Relaxed structures: NbRh on amorphous ZrO2

The learned potential PET-MAD made the oxide and the electrode by melting and quenching. DFT then relaxed the atoms toward forces of 0.1 eV/Å.

A periodic stack of oxide and electrode (Nb39O84Rh38Zr42), relaxed in r2SCAN:
203
Lattice="10.5 0 0 0 10.5 0 0 0 26.547" pbc="T T T"
Zr 3.921 8.968 0.007
Zr 0.86 5.8 0.219
Zr 9.173 9.151 0.68
O 3.266 0.242 0.826
Zr 9.903 2.182 0.814
O 7.782 7.489 0.85
Zr 6.612 0.972 0.871
O 0.117 7.621 1.044
O 0.238 4.072 1.101
O 5.041 2.57 1.17
O 0.085 0.184 1.282
O 7.811 2.672 1.391
O 5.016 8.173 1.566
O 4.658 5.404 1.702
O 7.512 9.79 1.743
Zr 6.612 4.315 1.819
O 2.435 2.398 1.987
O 1.944 5.874 2.064
O 2.49 8.569 2.067
Zr 1.829 0.009 2.347
Zr 6.89 7.957 2.616
Zr 3.721 6.947 2.731
O 5.784 0.811 2.867
O 10.261 2.364 2.926
O 7.427 5.85 2.91
Zr 1.208 3.908 3.046
Zr 0.682 7.458 3.059
Zr 4.249 2.333 3.177
O 9.024 7.888 3.274
O 10.452 5.5 3.546
O 5.819 3.667 3.561
O 0.604 9.464 3.696
O 8.578 0.514 4.038
O 2.97 0.72 3.955
O 3.069 3.903 4.035
O 5.305 7.255 3.978
O 2.377 7.103 4.31
Zr 8.787 6.002 4.484
O 7.22 8.919 4.622
Zr 6.577 0.462 4.694
O 8.418 4.035 4.823
Zr 9.504 2.227 4.87
Zr 9.4 9.352 4.964
O 0.818 3.289 5.067
O 4.996 1.864 5.17
O 10.357 7.438 5.338
Zr 6.388 3.603 5.58
O 7.509 1.916 5.799
O 5.149 9.83 5.835
Zr 3.411 0.379 5.904
Zr 5.74 7.835 5.914
O 10.193 0.595 6.017
O 7.24 6.205 5.956
Zr 2.626 3.894 6.08
O 4.593 4.325 6.25
Zr 1.85 7.528 6.24
O 2.101 9.504 6.252
O 3.916 7.324 6.49
O 1.709 5.494 6.905
O 2.775 2.018 6.979
Rh 8.248 8.818 7.923
Nb 9.983 0.529 7.986
Nb 7.434 6.3 7.976
Rh 5.829 4.107 8.166
Rh 4.464 6.356 8.273
Rh 0.127 3.097 8.757
Rh 5.831 9.526 8.771
Nb 8.047 3.167 8.931
Nb 2.457 2.147 8.973
Nb 1.51 5.618 8.952
Rh 2.208 8.071 9.048
Rh 7.91 0.601 9.218
Nb 5.426 1.618 9.255
Rh 9.325 5.438 9.325
Nb 10.002 8.048 9.415
Rh 1.123 10.489 9.684
Rh 3.683 4.085 9.816
Nb 4.889 7.636 10.158
Rh 3.727 10.273 10.325
Rh 7.5 7.209 10.457
Nb 6.207 4.606 10.698
Nb 10.216 1.905 11.004
Rh 1.231 4.071 11.134
Rh 2.888 6.326 11.233
Nb 6.528 9.756 11.311
Rh 9.22 9.962 11.38
Rh 0.22 6.574 11.523
Nb 1.756 8.787 11.517
Nb 7.501 1.907 11.58
Rh 4.773 2.105 11.609
Nb 8.694 4.621 11.763
Nb 2.34 1.389 11.954
Rh 5.432 6.177 12.487
Rh 4.255 8.609 12.548
Nb 3.548 4.207 12.649
Nb 8.441 7.447 12.755
Nb 0.535 3.839 13.529
Rh 0.04 8.623 13.457
Nb 5.187 0.385 13.604
Nb 6.183 3.485 13.551
Rh 8.779 2.722 13.741
Nb 2.378 6.95 13.711
Nb 0.202 0.771 13.933
Rh 2.478 10.029 13.853
Nb 8.208 10.352 13.866
Rh 6.518 8.324 14.084
Rh 7.546 5.519 14.24
Rh 2.522 2.15 14.4
Rh 10.284 6.119 14.48
Nb 4.921 6.117 15.072
Rh 2.456 4.816 15.209
Rh 4.131 8.515 15.443
Rh 6.848 1.712 15.462
Nb 4.574 3.332 15.677
Nb 1.326 8.598 15.681
Nb 3.854 0.527 16.095
Rh 9.57 1.571 16.103
Nb 8.309 7.29 16.073
Nb 8.329 3.926 16.225
Rh 9.523 9.459 16.312
Nb 6.622 9.799 16.341
Nb 1.385 2.698 16.614
Nb 0.454 5.605 16.812
Rh 6.248 5.329 17.05
Rh 2.821 6.83 17.18
Nb 6.119 2.444 17.8
Nb 5.462 7.838 17.829
Nb 3.772 4.767 17.922
Rh 2.919 9.44 17.896
Nb 0.578 0.126 18.14
Rh 3.255 1.981 18.072
Rh 10.024 3.427 18.136
Rh 8.741 5.953 18.123
Nb 0.5 7.821 18.304
Nb 8.24 0.847 18.392
Rh 5.447 10.401 18.559
Nb 8.265 8.713 18.808
O 6.642 7.782 19.647
O 6.245 3.268 19.663
O 4.118 4.907 19.934
O 0.864 0.383 20.127
Zr 6.114 5.758 20.114
O 2.865 2.209 20.209
O 8.097 5.167 20.215
O 0.838 7.214 20.259
Zr 3.056 0.047 20.421
O 7.9 1.235 20.436
Zr 10.194 5.473 20.549
O 4.994 0.824 20.577
O 10.044 3.319 20.713
Zr 2.887 6.581 20.78
O 1.643 4.907 20.914
Zr 0.315 9.114 20.947
Zr 4.673 2.883 21.013
Zr 7.95 3.209 20.989
Zr 6.712 10.101 20.976
O 8.669 9.068 21.211
O 2.465 8.808 21.259
O 4.888 6.879 21.389
Zr 1.42 2.815 21.533
O 6.158 4.29 21.85
O 1.899 0.983 22.408
O 3.28 3.576 22.39
O 9.676 5.695 22.413
O 5.292 9.484 22.425
O 5.415 2.039 22.802
O 2.793 6.593 22.878
O 8.276 2.968 22.997
O 0.236 8.411 22.958
O 7.37 0.033 23.299
Zr 5.104 7.554 23.353
Zr 8.752 8.988 23.378
O 0.941 3.456 23.487
O 7.156 7.668 23.562
O 9.91 0.313 23.839
Zr 6.05 3.784 23.919
Zr 2.66 4.658 23.943
Zr 5.209 0.391 24.032
O 4.744 5.521 23.982
Zr 9.619 4.635 24.126
O 7.587 5.091 24.197
Zr 1.802 7.862 24.208
O 3.796 8.852 24.338
Zr 1.373 0.79 24.381
Zr 8.389 1.518 24.466
O 1.013 5.939 24.601
O 3.436 1.142 24.791
O 6.485 1.955 25.12
O 4.346 3.575 25.173
O 8.903 8.484 25.33
O 1.501 9.519 25.273
O 9.411 2.964 25.434
Zr 7.55 6.719 25.539
O 5.469 7.319 25.58
O 9.412 5.751 25.837
O 5.562 10.222 26.025
O 1.239 1.914 26.062
O 2.503 4.519 26.146
O 2.835 7.112 26.107
Zr 4.467 5.577 26.22
O 8.514 0.631 26.398
O 6.454 5.009 26.447
Zr 3.224 2.319 26.519

A periodic stack of oxide and electrode (Nb39O84Rh38Zr42), relaxed in r2SCAN:
203
Lattice="10.5 0 0 0 10.5 0 0 0 26.2873" pbc="T T T"
Zr 2.372 3.395 0.032
Zr 7.194 0.817 0.312
O 5.987 9.499 0.307
O 2.877 1.433 0.612
Zr 9.175 3.303 0.686
Zr 6.948 5.907 0.922
O 0.646 4.507 1.058
Zr 9.093 8.61 1.167
O 3.019 6.544 1.252
Zr 1.901 8.419 1.576
O 5.39 1.005 1.673
O 10.368 2.133 1.708
O 7.525 2.534 1.7
O 0.046 6.944 1.687
O 3.237 3.549 2.044
O 8.585 4.887 1.967
O 8.251 10.476 2.017
O 0.223 9.537 2.072
O 3.379 9.768 2.241
O 7.707 7.541 2.33
O 5.834 4.957 2.386
Zr 3.608 1.562 2.546
Zr 3.73 5.395 2.874
Zr 10.181 0.733 3.028
Zr 10.481 5.386 3.02
O 1.721 1.042 3.353
Zr 7.335 3.834 3.372
O 2.213 7.898 3.543
O 5.848 9.389 3.508
Zr 6.868 0.646 3.561
O 5.845 2.5 3.83
O 4.697 6.92 3.834
O 1.8 5.339 3.961
O 8.512 1.915 4.053
Zr 3.945 8.972 4.103
Zr 7.066 7.956 4.253
O 9.203 4.327 4.416
O 10.066 6.828 4.442
O 8.255 9.646 4.426
O 3.986 0.729 4.498
O 4.086 4.317 4.83
O 7.077 5.852 4.777
O 0.95 2.912 5.016
O 10.461 0.513 5.133
Zr 2.022 0.918 5.44
Zr 1.462 7.27 5.359
O 6.439 0.78 5.699
O 2.556 9.268 5.669
Zr 5.058 2.295 5.771
Zr 9.625 2.513 5.754
O 5.352 8.072 5.832
Zr 5.194 5.828 5.851
Zr 2.193 4.203 5.962
Zr 8.902 5.854 5.99
O 3.043 6.19 6.223
O 8.122 7.796 6.157
O 3.126 2.413 6.348
O 6.188 3.897 6.337
Zr 9.235 9.678 6.286
O 0.462 5.538 6.563
O 0.353 8.478 6.572
O 8.639 1.127 7.017
O 8.784 3.966 6.994
Nb 6.744 0.417 7.7
Nb 5.176 8.641 7.751
Nb 2.128 9.229 7.792
Rh 1.256 1.767 8.063
Nb 6.988 4.113 8.211
Nb 2.886 6.399 8.309
Nb 0.052 7.174 8.285
Nb 7.754 8.133 8.273
Nb 10.478 4.321 8.437
Rh 4.268 0.621 8.587
Rh 5.47 6.022 8.637
Nb 9.421 1.443 8.951
Rh 10.337 9.664 9.273
Nb 2.898 3.696 9.53
Rh 8.411 5.774 9.554
Rh 6.589 2.205 9.771
Rh 3.77 8.605 9.926
Nb 2.023 0.511 10.229
Rh 7.778 10.098 10.214
Rh 0.957 5.507 10.484
Rh 0.459 2.748 10.642
Nb 1.462 8.046 10.602
Nb 6.379 7.448 10.657
Rh 3.753 6.004 10.828
Nb 5.372 10.289 10.783
Nb 8.473 3.591 10.927
Nb 9.309 7.873 11.015
Rh 4.199 2.059 11.069
Nb 5.628 4.441 11.44
Nb 9.79 10.459 11.926
Rh 2.566 3.989 12.144
Rh 8.112 5.906 12.25
Rh 4.656 8.036 12.432
Nb 7.043 1.37 12.501
Rh 1.817 1.414 12.613
Nb 10.476 4.768 12.84
Rh 7.269 8.984 12.8
Nb 2.554 9.446 12.867
Rh 9.65 2.328 12.996
Rh 0.805 7.332 12.996
Nb 4.327 2.613 13.617
Rh 7.131 3.726 13.597
Nb 3.103 6.112 13.577
Rh 5.009 10.477 13.588
Nb 6.351 6.699 13.97
Nb 9.315 8.206 14.206
Rh 8.505 0.356 14.459
Nb 0.572 0.598 14.755
Rh 2.057 2.946 14.908
Rh 4.875 4.737 14.945
Rh 0.998 5.283 15.015
Rh 8.764 5.82 14.955
Rh 4.017 8.252 15.007
Rh 1.413 8.819 15.257
Nb 9.449 3.187 15.38
Nb 6.341 1.884 15.52
Nb 6.441 9.495 15.53
Nb 3.388 0.383 15.59
Nb 7.129 4.406 16.454
Rh 9.5 9.396 16.536
Rh 3.086 6.073 16.624
Rh 5.93 7.005 16.561
Nb 3.9 2.8 16.724
Nb 0.663 6.995 16.786
Rh 0.403 1.778 16.974
Rh 7.744 0.64 17.233
Nb 8.279 7.379 17.265
Rh 9.73 5.015 17.506
Rh 5.152 0.331 17.611
Nb 4.043 8.61 17.606
Nb 1.516 3.962 17.658
Nb 1.214 9.632 17.89
Nb 4.828 5.074 18.029
Rh 6.229 2.782 18.29
Rh 2.654 1.072 18.385
Nb 8.792 2.788 18.442
Rh 9.81 0.558 18.946
O 8.235 7.964 19.123
O 3.726 8.252 19.513
O 1.746 4.224 19.637
Zr 2.508 6.577 19.747
O 4.094 5.229 19.793
O 1.187 8.663 19.792
Zr 6.984 9.653 19.77
O 5.436 3.054 20.306
Zr 3.438 3.111 20.431
O 8.765 3.306 20.377
Zr 9.805 7.877 20.423
Zr 2.896 9.893 20.634
O 8.986 9.894 20.57
Zr 0.044 4.214 20.865
O 6.41 8.201 20.949
O 8.971 6.102 21.044
O 0.967 6.248 21.16
O 6.789 0.669 21.283
Zr 7.033 2.844 21.479
O 3.307 1.355 21.638
O 3.382 6.907 21.649
O 4.464 9.58 21.903
O 0.525 2.372 22.006
O 2.622 4.097 22.116
O 1.636 9.822 22.262
Zr 5.131 7.686 22.415
O 9.495 8.39 22.529
Zr 8.598 10.435 22.522
O 8.394 1.922 22.819
O 7.237 4.494 22.796
O 10.039 4.478 22.803
O 5.512 2.595 23.005
Zr 2.154 5.819 22.956
Zr 8.655 6.078 22.954
Zr 1.804 1.217 23.074
Zr 5.189 0.576 23.171
O 6.949 7.063 23.494
O 6.973 9.856 23.532
O 10.352 0.266 23.752
O 4.397 5.867 23.771
Zr 9.841 2.782 23.929
O 0.021 6.649 23.932
O 2.359 7.727 23.896
Zr 0.609 8.698 23.897
O 3.42 0.542 24.262
Zr 5.622 4.233 24.287
O 4.889 8.552 24.313
O 1.238 2.52 24.754
Zr 6.852 8.397 25.103
O 5.732 1.084 25.187
O 2.035 5.47 25.2
O 9.582 4.454 25.272
O 4.077 3.719 25.48
Zr 3.664 7.038 25.452
O 8.654 1.961 25.566
O 6.898 4.451 25.821
O 8.387 9.651 25.844
Zr 0.162 6.08 25.951
O 0.44 8.277 25.965
O 8.402 7.033 26.092
Zr 4.213 0.002 26.203
O 5.584 6.886 26.177
O 3.022 8.832 26.195

A periodic stack of oxide and electrode (Nb39O84Rh38Zr42), relaxed in r2SCAN:
203
Lattice="10.5 0 0 0 10.5 0 0 0 26.4395" pbc="T T T"
Zr 7.296 10.31 0.119
Zr 4.165 0.706 0.203
O 2.59 2.439 0.238
Zr 7.306 3.302 0.421
O 9.283 3.517 0.509
O 5.306 2.577 0.699
Zr 3.774 4.2 0.677
O 1.086 8.286 0.654
O 9.2 9.596 0.773
O 2.431 10.4 0.86
O 2.489 5.708 0.962
O 7.756 5.684 0.973
O 0.294 1.135 1.079
O 5.274 5.519 1.159
O 5.727 10.45 1.436
Zr 9.012 7.44 1.618
O 10.476 5.927 1.696
O 7.794 1.192 1.778
O 0.91 3.558 1.82
O 4.083 8.498 1.919
Zr 1.963 1.772 2.308
Zr 2.239 8.823 2.361
O 3.902 1.256 2.453
O 7.211 3.646 2.494
O 7.034 7.799 2.49
Zr 9.43 4.087 2.573
Zr 9.47 0.284 2.651
O 3.371 3.843 2.692
Zr 5.881 1.78 2.802
Zr 1.808 5.18 2.996
Zr 6.54 5.789 3.031
O 9.877 8.635 3.103
O 1.281 10.477 3.252
O 9.796 2.177 3.423
O 8.595 5.847 3.383
O 2.023 7.109 3.37
Zr 5.403 8.82 3.358
O 5.152 6.877 4.005
O 5.998 0.284 4.067
O 0.207 4.522 4.186
O 1.93 2.257 4.328
O 3.229 9.057 4.45
O 8.486 10.293 4.392
O 5.478 3.023 4.475
O 2.736 5.216 4.963
Zr 3.577 3.286 5.178
O 6.81 5.385 5.189
Zr 2.246 0.204 5.294
O 0.337 7.012 5.268
Zr 9.846 8.874 5.3
Zr 0.011 2.628 5.433
O 8.691 3.653 5.479
Zr 9.285 5.703 5.494
Zr 2.451 7.248 5.456
O 5.862 8.839 5.543
O 0.23 0.66 5.615
O 8.294 7.5 5.58
O 3.779 1.325 5.893
Zr 7.033 10.446 5.875
Zr 6.73 3.626 6.273
Zr 6.242 7.042 6.288
O 1.307 9.04 6.361
O 1.673 3.148 6.663
O 7.299 1.727 6.757
O 4.119 6.957 6.797
O 8.733 9.702 6.833
O 4.57 3.857 6.934
Rh 0.749 4.815 7.582
Rh 3.522 0.473 7.884
Nb 3.656 5.352 8.243
Nb 1.403 9.724 8.409
Nb 1.93 2.421 8.523
Rh 9.245 6.66 8.466
Rh 1.456 7.159 8.468
Rh 7.113 4.875 8.557
Nb 4.013 8.21 8.66
Nb 8.466 9.135 8.657
Nb 7.496 1.708 8.858
Nb 5.017 2.773 8.919
Rh 6.583 7.53 8.93
Nb 9.514 4.09 9.048
Rh 6.043 10.114 9.075
Rh 10.303 1.466 9.178
Rh 4.82 5.83 10.303
Nb 1.802 5.663 10.403
Nb 3.776 0.3 10.488
Nb 10.158 7.444 10.694
Rh 2.164 8.574 10.682
Rh 9.93 9.908 10.669
Rh 0.788 3.199 10.869
Nb 3.575 3.43 10.861
Nb 6.705 3.961 10.935
Rh 7.768 6.27 10.931
Rh 4.958 8.38 11.12
Rh 8.646 2.373 11.243
Rh 6.187 1.165 11.345
Rh 1.571 0.751 11.467
Nb 7.549 9.281 11.466
Nb 9.809 4.887 12.022
Rh 3.829 1.784 12.825
Nb 3.655 6.78 12.76
Rh 4.875 4.484 12.912
Rh 1.174 6.916 12.998
Nb 10.383 2.1 13.145
Nb 6.35 6.959 13.104
Rh 3.014 9.434 13.051
Nb 0.028 9.379 13.224
Rh 8.313 0.661 13.299
Nb 2.088 4.035 13.289
Rh 8.876 7.097 13.275
Nb 5.498 9.975 13.254
Rh 7.633 4.503 13.493
Nb 6.177 2.354 13.676
Nb 1.956 1.035 14.419
Rh 10.259 4.793 14.544
Nb 7.878 9.024 14.758
Rh 3.772 3.252 15.276
Rh 2.232 5.839 15.292
Rh 4.93 5.792 15.314
Rh 4.207 0.534 15.398
Nb 8.814 2.788 15.404
Nb 5.172 8.294 15.438
Nb 10.307 7.417 15.514
Nb 2.221 8.667 15.481
Rh 6.893 0.799 15.588
Nb 7.58 6.165 15.684
Nb 10.18 0.111 15.87
Rh 6.38 3.709 16.016
Nb 1.246 3.197 16.127
Rh 9.209 4.677 17.174
Rh 8.531 8.199 17.27
Nb 2.048 0.645 17.474
Nb 0.979 5.818 17.493
Rh 3.372 7.067 17.452
Rh 4.158 9.497 17.497
Nb 4.003 4.577 17.636
Nb 4.968 1.9 17.684
Rh 6.092 7.009 17.71
Rh 7.751 2.208 17.758
Nb 6.812 9.997 17.807
Nb 1.09 8.694 17.96
Rh 9.483 0.042 18.324
Nb 10.218 2.453 18.304
Nb 6.83 4.69 18.333
O 0.978 6.623 19.436
O 2.04 10.296 19.509
O 4.6 1.75 19.72
O 3.597 4.75 19.776
O 6.302 10.007 19.778
Zr 4.184 10.145 20.002
Zr 2.992 6.698 20.149
O 0.535 2.317 20.163
O 6.804 4.22 20.261
Zr 7.563 8.587 20.441
Zr 0.22 0.083 20.597
Zr 4.921 3.534 20.665
O 4.3 8.169 20.787
O 9.378 4.928 20.87
O 9.537 8.715 21.02
O 6.903 6.777 21.149
Zr 10.448 6.754 21.232
O 1.653 7.729 21.686
Zr 10.44 3.345 21.799
O 9.632 1.198 22.043
O 1.102 5.115 22.008
O 4.219 0.42 22.075
Zr 7.778 5.143 22.11
O 3.732 5.98 22.232
O 1.604 10.393 22.223
O 6.551 9.052 22.256
O 5.936 4.417 22.531
Zr 5.28 7.267 22.488
O 3.784 3.161 22.55
O 9.122 6.666 22.883
O 6.588 1.656 23.143
O 8.8 3.497 23.089
Zr 2.704 1.318 23.181
O 1.368 2.868 23.243
Zr 2.467 4.831 23.494
Zr 2.075 8.653 23.457
Zr 5.613 10.339 23.481
O 4.169 8.6 23.563
Zr 8.597 1.429 23.733
Zr 5.401 3.221 24.033
O 6.691 6.788 24.023
O 7.986 9.988 24.345
O 2.055 6.782 24.416
Zr 8.685 7.995 24.403
O 0.136 8.856 24.422
O 4.277 1.55 24.589
O 2.294 10.376 24.732
O 10.279 1.339 25.022
O 3.968 4.461 25.005
O 1.067 4.548 25.232
O 6.658 4.38 25.277
O 5.489 10.063 25.487
O 7.504 1.707 25.631
O 9.527 6.903 25.873
Zr 6.429 6.333 26.092
Zr 0.685 10.109 26.087
Zr 0.515 2.868 26.191
Zr 0.992 6.404 26.176
O 7.364 8.125 26.207

A periodic stack of oxide and electrode (Nb39O84Rh38Zr42), relaxed in r2SCAN:
203
Lattice="10.5 0 0 0 10.5 0 0 0 26.1546" pbc="T T T"
Zr 3.43 9.366 0.032
O 5.913 3.787 0.057
O 8.473 3 0.186
Zr 7.547 5.236 0.191
Zr 7.01 8.645 0.26
O 7.932 10.443 0.261
Zr 6.678 1.743 0.366
Zr 4.126 5.706 0.503
O 2.116 5.973 0.619
O 10.268 1.216 1.044
O 0.429 3.713 1.182
O 3.813 7.762 1.248
O 8.125 7.194 1.262
O 10.37 8.993 1.398
O 2.472 10.431 1.38
O 5.186 1.461 1.715
O 3.389 4.067 1.701
O 0.076 6.419 1.879
O 5.952 9.032 2.028
O 7.946 4.523 2.11
Zr 9.269 2.842 2.247
O 5.429 5.958 2.188
O 7.601 1.675 2.29
Zr 1.588 5.098 2.427
Zr 0.84 0.094 2.495
Zr 3.911 2.43 2.924
Zr 9.35 7.74 2.935
Zr 6.552 0.143 3.209
Zr 4.541 7.692 3.164
O 8.348 9.524 3.387
O 2.153 1.464 3.524
O 10.063 1.435 3.631
Zr 6.665 5.016 3.563
O 2.832 6.419 3.566
O 10.39 4.042 3.677
O 5.173 3.663 4.03
O 7.964 6.559 4.136
O 0.359 9.252 4.069
O 4.826 0.91 4.178
O 2.572 3.852 4.253
O 3.192 8.884 4.43
O 0.032 6.674 4.457
O 5.794 9.002 4.541
Zr 0.963 2.64 4.787
O 5.363 6.346 4.788
O 7.838 3.831 4.905
O 7.501 0.927 5.036
Zr 9.26 10.392 5.147
Zr 1.581 7.806 5.18
Zr 3.951 4.888 5.384
Zr 9.404 5.197 5.366
Zr 4.4 10.084 5.638
Zr 6.745 7.567 5.893
O 0.25 1.167 5.993
O 8.425 8.693 6.006
O 0.532 4.205 6.196
Zr 6.781 2.472 6.263
O 2.839 6.406 6.314
O 7.856 5.863 6.64
O 5.25 1.095 6.815
O 5.419 4.136 6.756
O 5.185 8.614 6.947
Nb 1.92 4.881 7.612
Rh 0.962 8.628 7.643
Nb 9.18 7.141 7.699
Nb 0.304 1.007 7.933
Nb 3.459 7.854 7.897
Rh 8.855 9.653 7.893
Nb 6.845 5.502 8.439
Rh 7.985 2.405 8.476
Nb 4.394 3.966 8.558
Rh 2.301 2.373 8.678
Rh 10.295 3.566 8.679
Nb 4.933 0.923 8.781
Nb 6.23 8.252 8.793
Rh 2.647 10.283 8.979
Rh 0.436 6.202 9.094
Rh 4.035 6.284 9.64
Nb 7.644 0.275 9.759
Rh 0.014 10.049 10.002
Nb 8.94 7.81 10.196
Nb 1.769 8.063 10.215
Nb 6.215 3.032 10.354
Rh 2.14 4.425 10.371
Nb 8.668 4.605 10.436
Nb 4.532 9.151 10.728
Nb 0.331 2.361 10.82
Nb 3.333 1.814 11.142
Nb 6.211 6.357 11.146
Rh 7.165 8.904 11.601
Rh 5.812 0.713 11.681
Rh 4.352 4.327 11.693
Nb 0.384 5.679 11.679
Rh 8.337 2.104 11.938
Rh 2.058 10.185 11.9
Nb 9.35 10.23 12.231
Nb 3.056 6.877 12.262
Rh 8.54 6.616 12.63
Rh 0.296 8.13 12.565
Rh 6.968 4.385 12.663
Nb 2.164 3.83 13.141
Rh 0.475 1.58 13.207
Rh 5.631 7.901 13.333
Nb 5.39 2.398 13.436
Nb 9.434 3.921 13.438
Nb 4.015 9.985 13.585
Rh 6.952 10.319 13.932
Nb 4.848 5.537 14.012
Rh 2.901 1.666 14.427
Nb 1.075 9.778 14.421
Nb 8.779 8.672 14.56
Nb 0.197 6.2 14.695
Rh 3.259 7.702 14.722
Nb 7.446 6.017 14.848
Nb 8.898 1.231 14.913
Rh 0.621 3.293 15.226
Rh 2.525 5.256 15.306
Rh 6.98 3.455 15.424
Rh 5.397 1.023 15.764
Nb 5.831 8.534 15.931
Nb 4.143 3.375 15.953
Rh 3.263 9.849 16.207
Rh 1.178 7.97 16.375
Rh 9.322 4.876 16.529
Rh 4.843 6.161 16.628
Rh 1.237 1.166 16.728
Rh 8.563 7.534 16.758
Rh 7.728 10.271 16.881
Rh 9.106 2.247 17.062
Nb 10.186 9.84 17.281
Nb 6.917 5.341 17.575
Nb 1.04 3.579 17.683
Nb 6.557 2.25 17.757
Rh 2.533 5.654 17.909
Nb 3.43 1.219 17.96
Nb 0.164 6.431 17.993
Nb 3.333 8.052 18.018
Rh 5.271 9.971 18.127
Rh 4.26 3.548 18.414
O 10.275 9.997 19.393
O 0.345 3.031 19.535
O 6.933 5.947 19.558
O 2.254 8.564 19.605
O 7.071 1.993 19.748
Zr 7.916 0.046 19.81
O 2.776 0.872 19.839
O 4.554 7.639 19.924
O 10.446 6.661 20.014
O 6.111 9.583 20
Zr 0.667 1.202 20.209
Zr 6.841 3.969 20.404
O 4.766 4.122 20.474
Zr 3.684 5.88 20.521
Zr 0.203 4.737 20.628
Zr 0.406 8.504 20.69
Zr 3.875 9.581 20.708
Zr 6.553 7.578 20.761
O 8.469 8.738 20.87
Zr 3.501 2.535 20.998
O 9.302 1.158 21.137
O 8.705 4.438 21.245
O 2.218 4.485 21.184
O 1.956 9.562 21.772
O 1.645 1.947 21.904
O 5.439 6.131 21.875
O 4.332 0.885 21.979
O 2.736 6.827 22.169
O 6.604 3.064 22.319
O 5.003 8.726 22.362
O 7.133 10.482 22.38
O 0.237 5.229 22.615
O 7.717 6.981 22.619
O 10.474 8.348 22.669
Zr 8.189 1.72 22.832
O 3.679 3.399 22.895
Zr 8.497 8.926 23.108
Zr 8.779 5.196 23.241
Zr 2.217 5.06 23.332
Zr 2.091 8.37 23.493
Zr 5.39 10.451 23.698
Zr 2.517 1.685 23.834
O 9.275 3.186 23.77
Zr 5.472 6.991 23.777
O 9.178 0.221 23.933
Zr 5.433 3.476 24.063
O 3.162 10.177 24.143
O 6.982 4.984 24.227
O 6.681 8.732 24.283
O 6.727 1.635 24.415
O 1.373 6.575 24.412
O 4.204 5.244 24.54
O 1.642 3.546 24.568
O 3.826 7.809 24.672
O 4.305 1.871 24.765
O 0.864 1.156 24.92
O 9.156 8.333 25.143
O 9.381 5.537 25.322
O 1.293 8.884 25.417
Zr 10.457 2.905 25.542
O 5.291 10.092 25.802
Zr 10.015 10.175 25.753
O 6.059 6.711 25.859
Zr 0.266 7.058 26.074
